Relaxed structures from a DFT study of an ordered monolayer of the amine C4H11N (R-NH2 → RNH2*, R = butyl) on bare anatase TiO2(101)

They can include metastable forms, forms that only their symmetry keeps from distorting, and reference structures, such as a clean host or a free molecule. Many lattices were held, and may come from another functional. Learned potentials proposed many of the starting structures, and made any amorphous part.

A slab (8 C, 22 H, 2 N, 32 O and 16 Ti atoms), relaxed in rev-vdW-DF2 with the first 12 atoms held:
80
Lattice="1.8875 5.1237 0 -7.5501 0 0 0 0 42" pbc="T T F"
O -3.777 1.525 1
O -0.002 1.525 1
O -5.664 3.627 1.66
O -1.889 3.627 1.66
Ti -3.776 3.12 1.878
Ti -0.001 3.12 1.878
Ti -3.777 0.345 2.408
Ti -0.002 0.345 2.408
O -3.777 5.083 2.402
O -0.002 5.083 2.402
O -3.776 2.171 3.378
O -0.001 2.171 3.378
O -5.663 5.032 4.472
O -1.889 5.032 4.473
Ti -3.776 1.652 5.332
Ti -0.001 1.652 5.331
O -5.664 2.065 5.394
O -1.89 2.065 5.395
O -3.777 3.563 5.976
O -0.002 3.563 5.975
Ti -5.664 3.939 6.053
Ti -1.889 3.938 6.054
O -3.778 0.619 6.887
O -0.005 0.621 6.886
O -5.671 3.533 8.025
O -1.894 3.531 8.029
Ti -3.785 0.203 8.842
Ti -0.01 0.205 8.842
O -5.671 0.601 8.922
O -1.896 0.599 8.927
O -3.784 2.084 9.526
O -0.01 2.085 9.529
Ti -5.67 2.476 9.611
Ti -1.896 2.475 9.616
O -5.668 4.276 10.417
O -1.899 4.273 10.421
O -5.678 2.061 11.563
O -1.909 2.058 11.575
Ti -5.684 3.898 12.396
Ti -1.908 3.892 12.398
O -0.013 4.293 12.445
O -3.785 4.298 12.45
O -3.786 0.625 13.231
O -0.012 0.628 13.221
Ti -5.664 1.117 13.166
Ti -1.893 1.117 13.186
O -5.655 2.804 13.962
O -1.879 2.797 13.978
H -0.675 4.24 14.912
H -4.479 4.346 15.006
N -5.743 0.022 15.204
N -0.06 5.029 15.181
H 0.86 4.591 15.307
H -2.938 4.726 15.388
H 0.431 1.368 16.012
H -3.322 1.116 16.195
C -6.216 0.824 16.341
C -2.42 0.522 16.43
H -5.459 1.604 16.542
H -1.663 1.253 16.763
H -1.617 3.938 17.192
H -5.411 4.406 17.405
C -0.823 4.631 17.538
C -6.5 0.021 17.61
H 0.072 3.998 17.693
H -3.72 4.55 17.876
H -0.247 1.493 18.514
H -3.998 0.79 18.715
C -6.905 0.904 18.791
C -3.118 0.139 18.869
H -6.106 1.647 18.981
H -2.311 0.805 19.222
H -2.351 3.544 19.617
C -1.537 4.216 19.94
H 1.49 4.46 19.891
C -7.181 0.109 20.067
H -0.655 3.585 20.14
H -4.386 4.72 20.419
H 0.01 0.756 20.883
H -1.838 4.678 20.893

A slab (8 C, 22 H, 2 N, 32 O and 16 Ti atoms), relaxed in rev-vdW-DF2 with the first 12 atoms held:
80
Lattice="1.8875 5.1237 0 -7.5501 0 0 0 0 42" pbc="T T F"
O -3.777 1.525 1
O -0.002 1.525 1
O -5.664 3.627 1.66
O -1.889 3.627 1.66
Ti -3.776 3.12 1.878
Ti -0.001 3.12 1.878
Ti -3.777 0.345 2.408
Ti -0.002 0.345 2.408
O -3.777 5.083 2.402
O -0.002 5.083 2.402
O -3.776 2.171 3.378
O -0.001 2.171 3.378
O -5.662 5.033 4.472
O -1.89 5.033 4.475
Ti -3.777 1.651 5.333
Ti -0.003 1.653 5.33
O -5.665 2.065 5.395
O -1.891 2.066 5.393
O -3.777 3.564 5.98
O -0.003 3.565 5.971
Ti -5.664 3.939 6.051
Ti -1.889 3.939 6.055
O -3.775 0.618 6.889
O -0.012 0.622 6.886
O -5.679 3.534 8.02
O -1.887 3.53 8.033
Ti -3.787 0.199 8.845
Ti -0.012 0.208 8.839
O -5.673 0.603 8.911
O -1.899 0.594 8.938
O -3.784 2.086 9.512
O -0.012 2.085 9.538
Ti -5.671 2.475 9.6
Ti -1.902 2.474 9.622
O -5.655 4.273 10.408
O -1.923 4.272 10.429
O -5.648 2.052 11.55
O -1.928 2.054 11.582
Ti -5.681 3.905 12.389
Ti -1.9 3.88 12.409
O -0.026 4.304 12.416
O -3.782 4.296 12.493
Ti -5.675 1.106 13.139
O -0.012 0.624 13.209
Ti -1.907 1.105 13.194
O -3.795 0.619 13.267
O -5.725 2.828 13.917
O -1.853 2.775 13.981
H -0.777 4.266 14.943
H 0.836 4.325 14.983
N 0.003 4.917 15.138
N -5.713 0.666 15.415
H -6.549 1.209 15.664
H -4.908 1.241 15.692
H -4.665 3.9 15.734
H -2.914 3.938 15.776
C -3.81 4.489 16.11
C -1.946 0.221 16.54
H -2.857 0.829 16.684
H -1.093 0.895 16.749
H -0.914 3.504 17.256
H 0.851 3.549 17.306
C -0.054 4.156 17.505
C -3.851 4.623 17.633
H -6.64 0.073 17.927
H -4.872 0.103 17.97
H -4.706 2.675 18.03
H -2.941 2.713 18.072
C -3.843 3.281 18.367
C -0.1 4.52 18.988
H -2.884 0.013 19.191
H -1.119 0.033 19.241
H -0.995 2.652 19.667
H 0.781 2.657 19.704
C -0.113 3.278 19.88
C -3.881 3.435 19.887
H -4.78 3.985 20.208
H -3.005 3.997 20.249
H -3.885 2.459 20.397
H -0.136 3.537 20.949

A slab (8 C, 22 H, 2 N, 32 O and 16 Ti atoms), relaxed in rev-vdW-DF2 with the first 12 atoms held:
80
Lattice="1.8875 5.1237 0 -7.5501 0 0 0 0 42" pbc="T T F"
O -3.777 1.525 1
O -0.002 1.525 1
O -5.664 3.627 1.66
O -1.889 3.627 1.66
Ti -3.776 3.12 1.878
Ti -0.001 3.12 1.878
Ti -3.777 0.345 2.408
Ti -0.002 0.345 2.408
O -3.777 5.083 2.402
O -0.002 5.083 2.402
O -3.776 2.171 3.378
O -0.001 2.171 3.378
O -5.663 5.034 4.471
O -1.89 5.033 4.474
Ti -3.778 1.651 5.332
Ti -0.004 1.653 5.331
O -5.666 2.065 5.393
O -1.892 2.067 5.391
O -3.779 3.564 5.977
O -0.004 3.564 5.975
Ti -5.666 3.938 6.052
Ti -1.891 3.938 6.056
O -3.78 0.619 6.887
O -0.012 0.621 6.884
O -5.673 3.533 8.021
O -1.896 3.529 8.031
Ti -3.789 0.199 8.842
Ti -0.016 0.206 8.838
O -5.676 0.601 8.914
O -1.902 0.596 8.929
O -3.787 2.083 9.524
O -0.015 2.084 9.527
Ti -5.675 2.474 9.605
Ti -1.903 2.472 9.623
O -5.676 4.275 10.41
O -1.912 4.27 10.423
O -5.667 2.059 11.552
O -1.905 2.056 11.586
Ti -5.684 3.901 12.387
Ti -1.904 3.893 12.4
O -0.024 4.295 12.44
O -3.792 4.302 12.45
O -3.793 0.625 13.237
O -0.02 0.63 13.212
Ti -5.677 1.111 13.152
Ti -1.903 1.123 13.205
O -5.705 2.807 13.94
O -1.926 2.8 13.987
H 0.653 4.185 14.897
H -0.917 4.47 15.102
N -5.675 0.109 15.244
H -3.2 4.39 15.153
N -0.003 4.94 15.168
H -4.744 4.896 15.394
H -4.197 1.314 16.078
H -5.826 1.939 16.215
C -5.232 1.015 16.314
C -1.639 0.206 16.566
H -0.596 0.557 16.654
H -2.268 1.078 16.816
H 0.606 3.314 17.238
H -1.068 3.832 17.361
C -0.027 4.172 17.528
C -5.334 0.486 17.744
H -2.898 4.654 17.842
H -6.391 0.254 17.976
H -3.746 1.725 18.536
H -5.341 2.459 18.626
C -4.805 1.502 18.761
C 0.172 4.473 19.014
H 1.248 4.614 19.226
H -2.201 0.307 19.273
H 0.07 2.385 19.64
H -1.476 3.247 19.746
C -0.388 3.354 19.894
C -4.94 1.037 20.211
H -4.372 0.112 20.388
H -5.993 0.83 20.465
H -4.571 1.798 20.916
H -0.209 3.541 20.965

A slab (8 C, 22 H, 2 N, 48 O and 24 Ti atoms), relaxed in rev-vdW-DF2 with the first 18 atoms held:
104
Lattice="-5.6626 -5.1237 0 5.6626 -5.1237 0 0 0 42" pbc="T T F"
O -0.002 -8.722 1
O -1.889 -3.598 1
O 1.886 -3.598 1
O -1.889 -6.62 1.66
O 1.886 -6.62 1.66
O -0.002 -1.496 1.66
Ti -0.001 -7.128 1.878
Ti -1.889 -2.004 1.878
Ti 1.886 -2.004 1.878
Ti -0.002 -9.903 2.408
O -3.777 -5.164 2.402
O -0.002 -5.164 2.402
O 3.773 -5.164 2.402
Ti -1.89 -4.779 2.408
Ti 1.885 -4.779 2.408
O -0.001 -8.077 3.378
O -1.889 -2.953 3.378
O 1.886 -2.953 3.378
O -1.89 -5.214 4.476
O 1.883 -5.214 4.477
O -0.004 -0.085 4.467
Ti -0.004 -8.58 5.337
Ti -1.893 -3.472 5.336
Ti 1.884 -3.473 5.336
O -1.893 -8.179 5.396
O 1.884 -8.179 5.396
O -0.004 -3.056 5.394
O -3.78 -6.681 5.974
O -0.005 -6.682 5.979
O 3.77 -6.68 5.974
Ti -0.004 -1.174 6.027
Ti -1.896 -6.304 6.057
Ti 1.887 -6.303 6.058
O -0.006 -9.622 6.884
O -1.897 -4.505 6.89
O 1.886 -4.505 6.891
O -1.894 -6.722 8.034
O 1.876 -6.721 8.035
O -0.006 -1.584 8.001
Ti -0.01 -10.028 8.848
Ti -1.898 -4.936 8.855
Ti 1.88 -4.939 8.857
O -3.782 -4.537 8.934
O -0.008 -4.532 8.914
O 3.764 -4.534 8.933
O -0.009 -8.171 9.534
O -1.897 -3.041 9.509
O 1.879 -3.041 9.517
Ti -0.008 -2.638 9.538
Ti -1.903 -7.776 9.626
Ti 1.887 -7.778 9.628
O -1.885 -5.987 10.432
O 1.872 -5.991 10.434
O -0.012 -0.865 10.409
O -0.02 -3.085 11.494
O -1.903 -8.223 11.581
O 1.887 -8.229 11.581
Ti -1.888 -6.409 12.435
Ti 1.874 -6.412 12.441
O -3.778 -5.973 12.446
Ti -0.011 -1.216 12.409
O -0.009 -6.012 12.478
O 3.758 -5.969 12.458
Ti -0.016 -4.012 13.009
O 1.838 -4.536 13.237
Ti -3.766 -4.065 13.194
Ti 3.734 -4.055 13.195
O -0.011 -9.66 13.262
O -1.86 -4.542 13.259
O -0.012 -2.387 13.9
O -1.936 -7.495 13.974
O 1.926 -7.503 13.971
H -2.903 -5.864 15.059
H 3.006 -5.868 15.143
N -3.632 -5.157 15.234
N 3.661 -5.079 15.257
H -4.488 -5.695 15.418
H 4.587 -5.507 15.365
H 1.652 -3.277 15.503
H 0.663 -8.198 15.982
H -2.505 -3.595 16.048
H -1.706 -8.498 16.438
H 1.2 -4.732 16.411
C -3.285 -4.298 16.387
C 3.313 -4.269 16.447
C 1.854 -3.837 16.431
H -0.27 -2.114 16.686
C 1.15 -8.656 16.862
H -2.86 -4.893 17.22
H 0.429 -9.372 17.304
H 2.195 -6.861 17.433
H 3.529 -4.829 17.38
H -0.294 -6.355 17.45
C 1.499 -2.965 17.636
C 0.023 -2.566 17.65
H 2.133 -2.058 17.619
H -0.621 -3.449 17.795
C 1.468 -7.564 17.881
C 0.217 -6.802 18.321
H -0.203 -1.85 18.456
H 1.75 -3.493 18.574
H 1.97 -8.003 18.763
H -0.502 -7.474 18.818
H 0.458 -5.99 19.024

A slab (8 C, 22 H, 2 N, 48 O and 24 Ti atoms), relaxed in rev-vdW-DF2 with the first 18 atoms held:
104
Lattice="-9.4376 5.1237 0 -1.8875 -5.1237 0 0 0 42" pbc="T T F"
O -1.889 -3.598 1
O -7.552 1.525 1
O -3.777 1.525 1
O -7.552 -1.496 1.66
O -3.777 -1.496 1.66
O -9.44 3.627 1.66
Ti -5.664 -2.004 1.878
Ti -1.889 -2.004 1.878
Ti -7.551 3.12 1.878
Ti -1.89 -4.779 2.408
O -9.439 -0.04 2.402
O -5.664 -0.04 2.402
O -1.889 -0.04 2.402
Ti -7.552 0.345 2.408
Ti -3.777 0.345 2.408
O -5.664 -2.953 3.378
O -1.889 -2.953 3.378
O -7.552 2.171 3.378
O -7.552 -0.088 4.466
O -3.776 -0.093 4.475
O -9.441 5.032 4.478
Ti -1.891 -3.476 5.335
Ti -3.776 1.648 5.336
Ti -7.554 1.663 5.337
O -3.777 -3.061 5.396
O -9.442 2.066 5.395
O -5.664 2.067 5.389
O -5.664 -1.56 5.975
O -1.891 -1.561 5.977
Ti -7.549 -1.176 6.025
O -7.553 3.564 5.974
Ti -3.777 -1.184 6.054
Ti -9.445 3.939 6.059
O -1.889 -4.506 6.894
O -7.556 0.62 6.881
O -3.774 0.614 6.889
O -7.553 -1.59 8
O -3.768 -1.603 8.031
O -9.447 3.522 8.033
Ti -1.891 -4.938 8.851
Ti -7.555 0.206 8.852
Ti -3.772 0.179 8.855
O -9.443 0.583 8.933
O -5.662 0.584 8.911
O -1.888 0.581 8.935
O -1.89 -3.054 9.547
O -5.663 -3.046 9.503
O -7.553 2.078 9.503
Ti -5.657 2.481 9.538
Ti -3.779 -2.66 9.622
Ti -9.445 2.463 9.626
O -7.549 -0.875 10.411
O -3.779 -0.872 10.432
O -9.442 4.253 10.43
O -5.67 2.014 11.492
O -3.811 -3.114 11.574
O -9.41 2.027 11.58
Ti -7.569 -1.269 12.434
Ti -3.785 -1.3 12.435
Ti -9.44 3.862 12.416
O -5.672 -0.902 12.456
O -1.893 -0.873 12.466
O -9.435 -0.85 12.458
Ti -5.656 1.068 13
O -1.886 -4.524 13.229
Ti -3.776 -4.075 13.18
Ti -9.417 1.085 13.2
O -7.526 0.553 13.276
O -3.813 0.564 13.256
O -5.688 2.678 13.899
O -3.752 -2.39 13.966
O -9.415 2.777 13.972
H -2.772 -0.688 15.064
H -8.173 4.367 15.059
N -2.023 -0.002 15.235
N -9.568 0.126 15.274
H -1.179 -0.561 15.413
H -7.755 -0.853 15.581
H -7.36 1.666 15.684
H -10.236 0.728 15.769
H -3.061 1.639 16.022
H -2.462 -3.08 16.077
C -8.408 -0.171 16.146
C -2.35 0.876 16.38
C -7.632 1.069 16.572
H -5.739 0.038 16.68
C -2.982 -3.576 16.918
H -8.746 -0.718 17.047
H -5.188 2.463 17.02
H -2.846 0.31 17.19
H -8.268 1.716 17.21
H -2.303 -4.356 17.323
C -6.371 0.663 17.343
H -3.884 -1.739 17.596
H -1.326 -1.558 17.809
C -5.556 1.848 17.855
C -3.259 -2.55 18.014
H -6.654 0.012 18.191
H -4.685 1.514 18.441
H -6.166 2.495 18.508
C -1.968 -1.979 18.602
H -3.859 -3.014 18.819
H -1.386 -2.765 19.11
H -2.166 -1.182 19.336

A slab (8 C, 22 H, 2 N, 48 O and 24 Ti atoms), relaxed in rev-vdW-DF2 with the first 18 atoms held:
104
Lattice="-9.4376 5.1237 0 -1.8875 -5.1237 0 0 0 42" pbc="T T F"
O -1.889 -3.598 1
O -7.552 1.525 1
O -3.777 1.525 1
O -7.552 -1.496 1.66
O -3.777 -1.496 1.66
O -9.44 3.627 1.66
Ti -5.664 -2.004 1.878
Ti -1.889 -2.004 1.878
Ti -7.551 3.12 1.878
Ti -1.89 -4.779 2.408
O -9.439 -0.04 2.402
O -5.664 -0.04 2.402
O -1.889 -0.04 2.402
Ti -7.552 0.345 2.408
Ti -3.777 0.345 2.408
O -5.664 -2.953 3.378
O -1.889 -2.953 3.378
O -7.552 2.171 3.378
O -7.552 -0.093 4.476
O -3.779 -0.092 4.477
O -9.439 5.036 4.466
Ti -1.892 -3.46 5.337
Ti -7.551 1.648 5.338
Ti -3.78 1.65 5.335
O -3.78 -3.058 5.394
O -9.439 2.068 5.39
O -5.665 2.063 5.397
O -5.666 -1.561 5.977
O -1.892 -1.559 5.974
O -7.552 3.564 5.977
Ti -9.436 3.948 6.026
Ti -7.553 -1.182 6.056
Ti -3.782 -1.185 6.057
O -1.894 -4.503 6.881
O -7.55 0.615 6.89
O -3.779 0.618 6.893
O -7.544 -1.602 8.035
O -3.786 -1.602 8.032
O -9.443 3.535 8.002
Ti -3.785 0.19 8.848
Ti -1.893 -4.915 8.851
Ti -7.55 0.176 8.86
O -9.439 0.589 8.909
O -5.667 0.581 8.938
O -1.895 0.584 8.933
O -5.67 -3.054 9.546
O -1.891 -3.045 9.509
O -7.552 2.079 9.503
Ti -9.432 2.482 9.541
Ti -3.784 -2.662 9.621
Ti -5.671 2.466 9.63
O -7.565 -0.87 10.437
O -3.785 -0.87 10.427
O -9.433 4.252 10.411
O -9.432 2.02 11.498
O -3.758 -3.096 11.576
O -5.704 2.012 11.581
Ti -3.779 -1.255 12.402
O -1.893 -0.851 12.441
Ti -9.459 3.868 12.43
Ti -7.562 -1.303 12.453
O -9.449 -0.895 12.479
O -5.674 -0.867 12.455
Ti -9.437 1.085 13.012
Ti -3.773 -4.029 13.199
O -3.776 0.591 13.246
Ti -5.68 1.044 13.189
O -1.873 -4.552 13.252
O -7.592 0.57 13.276
O -9.494 2.699 13.906
O -3.775 -2.345 13.969
O -5.628 2.727 13.971
H -2.096 -0.95 14.943
H -4.995 -0.8 15.107
N -5.701 -0.058 15.223
N -1.906 0.019 15.241
H -6.603 -0.549 15.284
H -9.312 4.83 15.592
H -2.753 0.338 15.724
H -6.974 2.186 15.882
H -2.142 -2.992 15.954
C -0.75 0.041 16.167
H -4.597 1.422 16.209
C -5.455 0.76 16.428
C -2.406 -3.697 16.762
C -6.658 1.628 16.78
H -4.437 -2.943 16.854
H -0.9 -0.692 16.983
H -7.508 0.982 17.077
H -9.583 -0.933 17.309
H -5.179 0.129 17.295
H -1.529 -3.762 17.432
C -3.609 -3.171 17.552
H -7.315 -1.941 17.632
H -2.991 -1.087 17.717
C -6.333 2.607 17.909
H -3.977 -3.965 18.231
C -7.478 3.576 18.198
C -3.298 -1.918 18.369
H -8.402 3.034 18.458
H -6.07 2.048 18.827
H -4.174 -1.584 18.948
H -9.126 -0.869 19.031
H -2.476 -2.103 19.081

A slab (4 C, 11 H, 1 N, 32 O and 16 Ti atoms), relaxed in rev-vdW-DF2 with the first 12 atoms held:
64
Lattice="1.8875 5.1237 0 -7.5501 0 0 0 0 42" pbc="T T F"
O -3.777 1.525 1
O -0.002 1.525 1
O -5.664 3.627 1.66
O -1.889 3.627 1.66
Ti -3.776 3.12 1.878
Ti -0.001 3.12 1.878
Ti -3.777 0.345 2.408
Ti -0.002 0.345 2.408
O -3.777 5.083 2.402
O -0.002 5.083 2.402
O -3.776 2.171 3.378
O -0.001 2.171 3.378
O -5.664 5.035 4.466
O -1.889 5.032 4.477
Ti -3.776 1.648 5.336
Ti -0.004 1.663 5.338
O -5.664 2.064 5.393
O -1.892 2.065 5.395
O -3.778 3.566 5.974
O -0.003 3.563 5.974
Ti -5.662 3.949 6.026
Ti -1.893 3.942 6.058
O -3.774 0.614 6.892
O -0.011 0.617 6.884
O -5.669 3.528 8.002
O -1.895 3.517 8.035
Ti -3.78 0.172 8.859
Ti -0.013 0.2 8.855
O -5.669 0.581 8.911
O -1.897 0.572 8.941
O -3.781 2.071 9.516
O -0.011 2.072 9.51
Ti -5.663 2.474 9.539
Ti -1.901 2.462 9.634
O -5.666 4.239 10.416
O -1.9 4.245 10.437
O -5.68 1.996 11.491
O -1.897 2 11.588
Ti -5.683 3.841 12.435
Ti -1.894 3.815 12.454
O -3.786 4.206 12.471
O -0.01 4.249 12.475
Ti -5.663 1.052 12.999
Ti -1.89 1.044 13.209
O 0.01 0.535 13.268
O -3.809 0.563 13.259
O -5.689 2.661 13.893
O -1.856 2.737 13.976
H -0.791 4.498 15.205
N -2.07 0.197 15.328
H -6.008 4.177 15.54
H 0.156 1.618 15.551
H -2.629 0.905 15.82
C 1.005 4.934 16.131
H -3.821 4.96 16.074
H -4.923 2.205 16.348
C 0.047 0.98 16.443
C -6.127 0.467 16.884
H 0.687 4.445 17.072
C -5.137 1.58 17.23
H -0.389 1.616 17.238
H -4.186 1.165 17.605
H -4.36 4.915 17.751
H -5.538 2.238 18.019

A slab (4 C, 11 H, 1 N, 32 O and 16 Ti atoms), relaxed in rev-vdW-DF2 with the first 12 atoms held:
64
Lattice="1.8875 5.1237 0 -7.5501 0 0 0 0 42" pbc="T T F"
O -3.777 1.525 1
O -0.002 1.525 1
O -5.664 3.627 1.66
O -1.889 3.627 1.66
Ti -3.776 3.12 1.878
Ti -0.001 3.12 1.878
Ti -3.777 0.345 2.408
Ti -0.002 0.345 2.408
O -3.777 5.083 2.402
O -0.002 5.083 2.402
O -3.776 2.171 3.378
O -0.001 2.171 3.378
O -5.663 5.034 4.466
O -1.89 5.03 4.475
Ti -3.776 1.646 5.335
Ti -0.004 1.662 5.335
O -5.664 2.063 5.392
O -1.891 2.064 5.393
O -3.777 3.564 5.977
O -0.002 3.562 5.969
Ti -5.662 3.946 6.025
Ti -1.892 3.941 6.056
O -3.774 0.611 6.89
O -0.011 0.616 6.883
O -5.674 3.524 8
O -1.887 3.515 8.033
Ti -0.014 0.2 8.848
Ti -3.78 0.168 8.857
O -5.669 0.578 8.907
O -1.896 0.57 8.94
O -3.78 2.071 9.502
O -0.009 2.066 9.522
Ti -5.663 2.47 9.537
Ti -1.902 2.46 9.632
O -5.665 4.236 10.41
O -1.907 4.242 10.437
O -5.646 1.999 11.496
O -1.914 1.996 11.583
Ti -5.677 3.855 12.416
Ti -1.899 3.803 12.456
O -3.783 4.215 12.47
O -0.018 4.243 12.452
Ti -5.662 1.069 13.011
O 0.013 0.549 13.226
Ti -1.908 1.032 13.201
O -3.813 0.553 13.288
O -5.717 2.689 13.899
O -1.869 2.711 13.975
H 0.664 4.315 15.146
N 0.012 5.106 15.248
H -0.922 4.687 15.334
H 0.118 1.772 15.5
H -6.983 0.305 16.39
C -1.537 0.781 16.449
C -0.076 1.208 16.426
H -2.189 1.671 16.45
H -5.5 2.953 16.639
H -1.748 0.208 17.373
C 0.319 2.063 17.629
C -5.754 2.462 17.593
H -0.314 2.97 17.646
H -5.106 1.573 17.678
H -5.496 3.144 18.418
H 0.1 1.522 18.568

A slab (4 C, 11 H, 1 N, 32 O and 16 Ti atoms), relaxed in rev-vdW-DF2 with the first 12 atoms held:
64
Lattice="1.8875 5.1237 0 -7.5501 0 0 0 0 42" pbc="T T F"
O -3.777 1.525 1
O -0.002 1.525 1
O -5.664 3.627 1.66
O -1.889 3.627 1.66
Ti -3.776 3.12 1.878
Ti -0.001 3.12 1.878
Ti -3.777 0.345 2.408
Ti -0.002 0.345 2.408
O -3.777 5.083 2.402
O -0.002 5.083 2.402
O -3.776 2.171 3.378
O -0.001 2.171 3.378
O -5.666 5.031 4.478
O -1.886 5.035 4.468
Ti -0.001 1.648 5.337
Ti -3.78 1.663 5.337
O -5.667 2.065 5.395
O -1.889 2.066 5.392
O -3.779 3.565 5.97
O -0.002 3.565 5.981
Ti -1.888 3.948 6.026
Ti -5.667 3.944 6.057
O -3.786 0.618 6.886
O 0 0.612 6.892
O -5.658 3.517 8.039
O -1.904 3.527 8.003
Ti -3.79 0.2 8.854
Ti -0.005 0.169 8.862
O -5.671 0.571 8.947
O -1.895 0.579 8.908
O -3.785 2.067 9.531
O -0.005 2.075 9.498
Ti -1.887 2.47 9.537
Ti -5.678 2.464 9.637
O -5.686 4.246 10.444
O -1.886 4.235 10.416
O -1.861 1.994 11.494
O -5.697 2 11.589
Ti -1.909 3.843 12.421
Ti -5.674 3.803 12.471
O -3.791 4.241 12.455
O -0.009 4.203 12.497
Ti -1.882 1.061 13.008
O -3.765 0.549 13.215
Ti -5.666 1.031 13.2
O -0.033 0.552 13.297
O -1.956 2.673 13.896
O -5.62 2.709 13.982
H -3.665 4.2 15.161
N -5.686 0.088 15.295
H -1.126 4.921 15.419
H -6.667 0.208 15.568
H 0.004 2.738 15.882
H -4.594 1.676 16.122
C -4.778 0.614 16.352
H -2.428 2.98 16.405
C -1.571 4.972 16.428
C -0.349 2.809 16.924
C -1.685 3.552 16.987
H -2.761 0.433 17.055
H -5.281 0.573 17.336
H -0.437 1.788 17.332
H 0.427 3.333 17.509
H -2.053 3.595 18.029
